Relaxed surfaces of TlCr3S5 (C2/m)

Miller indices refer to the conventional cell with roughly a = 19.5 Å, b = 3.5 Å, c = 12.1 Å, beta = 122.4°. A slab's termination, or an adsorbate's site, needn't be the most stable one. Unless it was free, the lattice is the bulk crystal's, which may come from another functional.

A (20-1) slab (24 Cr, 40 S and 8 Tl atoms), relaxed in r2SCAN+rVV10 with the first 36 atoms held:
72
Lattice="6.9714 0 0 1.7429 10.6224 0 0 0 32.7077" pbc="T T F"
S 1.743 3.337 12.613
S 5.229 3.337 12.613
Cr 3.486 5.142 12.743
Cr 6.971 5.142 12.743
S 1.743 6.726 12.851
S 5.229 6.726 12.851
Tl 3.486 9.662 13.626
Tl 6.971 9.662 13.626
S 3.486 1.31 14.923
S 6.971 1.31 14.923
Cr 1.743 2.969 14.99
Cr 5.229 2.969 14.99
S 3.486 4.628 15.056
S 6.971 4.628 15.056
Tl 1.743 6.899 16.354
Tl 5.229 6.899 16.354
S 3.486 9.834 17.128
S 6.971 9.834 17.128
Cr 3.486 0.796 17.237
Cr 6.971 0.796 17.237
S 1.743 2.601 17.366
S 5.229 2.601 17.366
S 3.486 5.393 18.567
S 6.971 5.393 18.567
Cr 3.486 3.081 19.018
Cr 6.971 3.081 19.018
S 1.743 8.154 19.489
S 5.229 8.154 19.489
S 3.486 0.753 19.644
S 6.971 0.753 19.644
Cr 3.486 9.765 19.567
Cr 6.971 9.765 19.567
Cr 1.743 5.826 20.115
Cr 5.229 5.826 20.115
S 1.743 3.514 20.567
S 5.229 3.514 20.567
Tl 6.972 4.238 7.477
S 1.735 6.917 7.988
S 5.237 6.916 7.989
S 1.747 10.193 8.156
S 5.224 10.19 8.157
Cr 3.487 8.467 8.257
Cr 6.97 8.472 8.267
S 1.738 2.406 9.389
S 5.234 2.404 9.388
Cr 1.742 0.106 9.851
Cr 5.23 0.103 9.852
S 3.486 5.181 10.342
S 6.972 5.178 10.338
Cr 1.746 6.78 10.433
Cr 5.225 6.779 10.434
S 3.486 8.394 10.534
S 6.971 8.395 10.542
Cr 3.486 2.849 10.916
Cr 6.971 2.822 10.944
S 3.486 0.546 11.401
S 6.971 0.528 11.41
S 3.486 6.305 21.767
S 6.971 6.306 21.751
Cr 1.754 8.114 21.904
Cr 5.217 8.114 21.904
S 3.485 9.693 21.996
S 6.972 9.693 21.996
Tl 3.482 2.303 22.935
Tl 6.978 2.301 22.918
Cr 6.971 5.894 24.029
Cr 3.487 5.893 24.055
S 1.734 7.557 24.241
S 5.238 7.558 24.241
S 1.747 4.349 24.32
S 5.225 4.352 24.327
Tl 6.972 9.793 24.933

A (20-1) slab (24 Cr, 40 S and 8 Tl atoms), relaxed in r2SCAN+rVV10:
72
Lattice="3.4857 0 0 0 21.2447 0 0 0 32.8413" pbc="T T F"
S 0 12.17 7.067
S 0 8.977 7.246
Cr 1.743 10.616 7.398
Tl 1.743 14.199 8.36
Tl 0 4.366 8.886
S 0 17.525 9.397
S 1.743 6.882 9.477
Cr 0 8.474 9.532
S 0 20.824 9.542
Cr 1.743 19.07 9.648
S 1.743 10.249 9.692
S 1.743 2.428 10.797
S 0 13.026 10.847
Cr 1.743 0.095 11.224
Cr 0 10.737 11.339
S 1.743 15.802 11.746
S 0 5.189 11.779
Cr 0 17.401 11.834
Cr 1.743 6.812 11.894
S 1.743 19.022 11.927
S 0 8.413 11.984
Cr 0 2.835 12.364
Cr 1.743 13.482 12.379
S 0 0.533 12.785
S 1.743 11.179 12.879
S 1.743 3.297 14.037
S 0 13.987 14.041
Cr 1.743 15.78 14.145
Cr 0 5.098 14.199
S 1.743 6.684 14.329
S 0 17.369 14.259
Tl 1.743 20.324 15.035
Tl 0 9.662 15.066
S 1.743 11.973 16.346
S 0 1.274 16.367
Cr 1.743 2.933 16.425
Cr 0 13.628 16.416
S 0 4.587 16.496
S 1.743 15.287 16.474
Tl 1.743 6.898 17.775
Tl 0 17.481 17.806
S 0 9.876 18.512
Cr 1.743 11.463 18.643
S 1.743 20.436 18.583
Cr 0 0.78 18.696
S 1.743 2.574 18.8
S 0 13.263 18.804
S 0 5.381 19.963
S 1.743 16.027 20.056
Cr 0 3.078 20.462
Cr 1.743 13.725 20.477
S 1.743 8.147 20.857
Cr 0 9.749 20.947
S 0 18.783 20.915
Cr 1.743 20.404 21.007
S 0 0.758 21.095
S 1.743 11.372 21.062
Cr 1.743 5.823 21.503
Cr 0 16.465 21.618
S 1.743 3.534 21.994
S 0 14.133 22.044
S 0 6.311 23.149
Cr 0 18.735 23.193
Cr 1.743 8.086 23.309
S 1.743 16.981 23.3
S 0 9.678 23.365
S 1.743 20.28 23.445
Tl 1.743 12.194 23.956
Tl 0 2.361 24.482
Cr 0 5.944 25.443
S 1.743 7.583 25.595
S 1.743 4.39 25.774

A (100) slab (12 Cr, 20 S and 4 Tl atoms), relaxed in r2SCAN+rVV10:
36
Lattice="3.4857 0 0 0 11.9318 0 0 0 31.0685" pbc="T T F"
S 1.743 10.692 7.446
Tl 0 1.382 7.596
Cr 0 9.968 8.798
S 1.743 2.714 9.992
S 0 5.765 10.117
S 1.743 8.831 10.115
S 0 11.814 10.184
Cr 0 3.697 11.241
Cr 1.743 6.755 11.407
Cr 1.743 0.826 11.505
Cr 0 9.857 11.653
S 1.743 4.734 12.699
S 0 7.795 12.747
S 0 1.782 12.784
S 1.743 10.788 12.935
Cr 0 3.783 14.134
Tl 1.743 8.289 15.258
S 1.743 2.885 15.468
S 0 5.624 15.6
Tl 0 0.219 15.81
Cr 1.743 4.726 16.935
S 0 9.652 18.134
S 1.743 0.714 18.322
S 1.743 6.727 18.285
S 0 3.774 18.369
Cr 1.743 10.583 19.416
Cr 0 7.683 19.563
Cr 0 1.754 19.662
Cr 1.743 4.812 19.827
S 1.743 8.626 20.884
S 1.743 2.743 20.952
S 0 11.609 20.954
S 0 5.795 21.077
Cr 1.743 10.472 22.271
Tl 1.743 7.126 23.473
S 0 9.749 23.622

A (001) slab (24 Cr, 40 S and 8 Tl atoms), relaxed in r2SCAN+rVV10:
72
Lattice="6.9714 0 0 -1.7429 9.6233 0 0 0 34.6084" pbc="T T F"
Cr 5.226 6.651 7.787
S 5.23 8.844 8.049
S 1.741 8.869 8.079
S 3.405 5.849 8.647
S 0.086 5.851 8.652
Tl 3.488 2.009 8.782
Tl 0.007 2.529 9.126
Cr 0.051 8.171 9.503
Cr 3.436 8.172 9.5
S 1.735 0.553 10.74
S 5.238 0.555 10.739
S 1.74 4.129 11.035
S 5.231 4.13 11.037
Cr 3.494 5.728 11.047
Cr -0.008 5.74 11.072
S 5.226 7.447 11.164
S 1.746 7.475 11.153
Cr 1.744 9.603 12.294
Cr 5.228 9.584 12.292
S 0 2.127 13.341
S 3.486 2.134 13.342
Cr 1.741 3.863 13.372
Cr 5.23 3.863 13.37
S 0.001 5.467 13.431
S 3.484 5.463 13.414
S 0.003 9.025 13.838
S 3.483 9.026 13.839
Cr 1.743 1.462 15.019
Cr 5.228 1.463 15.019
Tl 1.744 7.066 15.574
Tl 5.227 7.053 15.575
S 1.744 3.739 15.791
S 5.228 3.741 15.791
S 0 0.874 16.492
S 3.486 0.874 16.494
Cr 0 3.173 17.303
Cr 3.486 3.174 17.305
S 0 5.472 18.115
S 3.486 5.473 18.116
S 1.742 2.607 18.818
S 5.229 2.605 18.817
Tl -0.002 8.904 19.034
Tl 3.487 8.917 19.034
Cr 1.742 4.884 19.589
Cr 5.229 4.883 19.59
S 1.74 6.944 20.77
S 5.231 6.943 20.769
S 0.001 0.883 21.194
S 3.485 0.879 21.178
Cr 1.745 2.483 21.236
Cr 5.227 2.483 21.238
S 0 4.212 21.267
S 3.486 4.219 21.267
Cr -0.001 6.366 22.315
Cr 3.486 6.386 22.316
S 3.489 8.523 23.444
Cr 3.494 0.606 23.536
S -0.003 8.495 23.455
Cr -0.008 0.618 23.561
S 1.746 2.217 23.574
S 5.226 2.216 23.571
S 1.751 5.793 23.868
S 5.219 5.791 23.87
Cr 1.692 7.798 25.106
Cr 5.278 7.798 25.109
Tl 3.479 3.817 25.482
Tl -0.002 4.337 25.826
S 0.081 0.497 25.961
S 3.4 0.495 25.957
S 0.001 7.1 26.529
S 3.485 7.125 26.559
Cr 3.488 9.319 26.822

A (20-1) slab (36 Cr, 60 S and 12 Tl atoms), relaxed in r2SCAN+rVV10 with the first 42 atoms held:
108
Lattice="6.9714 0 0 1.7429 10.6224 0 0 0 41.8616" pbc="T T F"
Tl 1.743 6.899 16.354
Tl 5.229 6.899 16.354
S 3.486 9.834 17.128
S 6.971 9.834 17.128
Cr 3.486 0.796 17.237
Cr 6.971 0.796 17.237
S 1.743 2.601 17.366
S 5.229 2.601 17.366
S 3.486 5.393 18.567
S 6.971 5.393 18.567
Cr 3.486 3.081 19.018
Cr 6.971 3.081 19.018
S 1.743 8.154 19.489
S 5.229 8.154 19.489
S 3.486 0.753 19.644
S 6.971 0.753 19.644
Cr 3.486 9.765 19.567
Cr 6.971 9.765 19.567
Cr 1.743 5.826 20.115
Cr 5.229 5.826 20.115
S 1.743 3.514 20.567
S 5.229 3.514 20.567
S 3.486 6.306 21.767
S 6.971 6.306 21.767
Cr 1.743 8.111 21.897
Cr 5.229 8.111 21.897
S 3.486 9.695 22.005
S 6.971 9.695 22.005
Tl 3.486 2.008 22.779
Tl 6.971 2.008 22.779
S 1.743 4.279 24.077
S 5.229 4.279 24.077
Cr 3.486 5.938 24.144
Cr 6.971 5.938 24.144
S 1.743 7.597 24.21
S 5.229 7.597 24.21
Tl 3.486 9.867 25.508
Tl 6.971 9.867 25.508
S 3.486 2.181 26.282
S 6.971 2.181 26.282
Cr 1.743 3.765 26.39
Cr 5.229 3.765 26.39
Tl 6.973 4.233 7.471
S 1.735 6.897 7.99
S 5.238 6.896 7.991
S 1.748 10.173 8.156
S 5.225 10.17 8.157
Cr 3.488 8.446 8.261
Cr 6.971 8.451 8.269
S 1.738 2.386 9.379
S 5.235 2.384 9.379
Cr 1.742 0.087 9.847
Cr 5.231 0.084 9.848
S 3.486 5.163 10.328
S 6.972 5.159 10.336
Cr 1.747 6.762 10.438
Cr 5.226 6.761 10.439
S 3.487 8.376 10.539
S 6.972 8.377 10.546
Cr 3.487 2.832 10.903
Cr 6.972 2.805 10.934
S 3.487 0.532 11.395
S 6.972 0.514 11.405
S 1.746 3.32 12.605
S 5.227 3.32 12.605
Cr 3.486 5.113 12.723
Cr 6.972 5.102 12.742
S 1.742 6.701 12.854
S 5.231 6.701 12.854
Tl 3.489 9.712 13.638
Tl 6.97 9.709 13.637
S 3.486 1.308 14.925
S 6.972 1.308 14.924
Cr 1.745 2.969 14.983
Cr 5.227 2.969 14.983
S 3.486 4.624 15.051
S 6.972 4.623 15.055
S 3.486 5.569 26.52
S 6.972 5.571 26.521
S 1.743 8.363 27.71
S 5.228 8.363 27.71
Cr 1.743 6.048 28.173
Cr 5.229 6.048 28.173
S 1.743 0.505 28.652
S 5.228 0.506 28.652
Cr 3.486 2.118 28.733
Cr 6.971 2.123 28.697
S 1.742 3.727 28.798
S 5.229 3.727 28.798
Cr 3.485 8.792 29.251
Cr 6.972 8.793 29.251
S 3.486 6.495 29.718
S 6.971 6.496 29.717
S 1.743 9.274 30.896
S 5.229 9.273 30.911
Cr 1.754 0.46 31.058
Cr 5.218 0.461 31.058
S 6.972 2.04 31.14
S 3.486 2.041 31.158
Tl 1.747 5.269 32.076
Tl 5.224 5.264 32.087
Cr 1.742 8.858 33.174
Cr 5.229 8.858 33.199
S 3.476 10.521 33.394
S 6.981 10.522 33.394
S 3.491 7.313 33.463
S 6.967 7.316 33.47
Tl 6.972 2.144 34.071
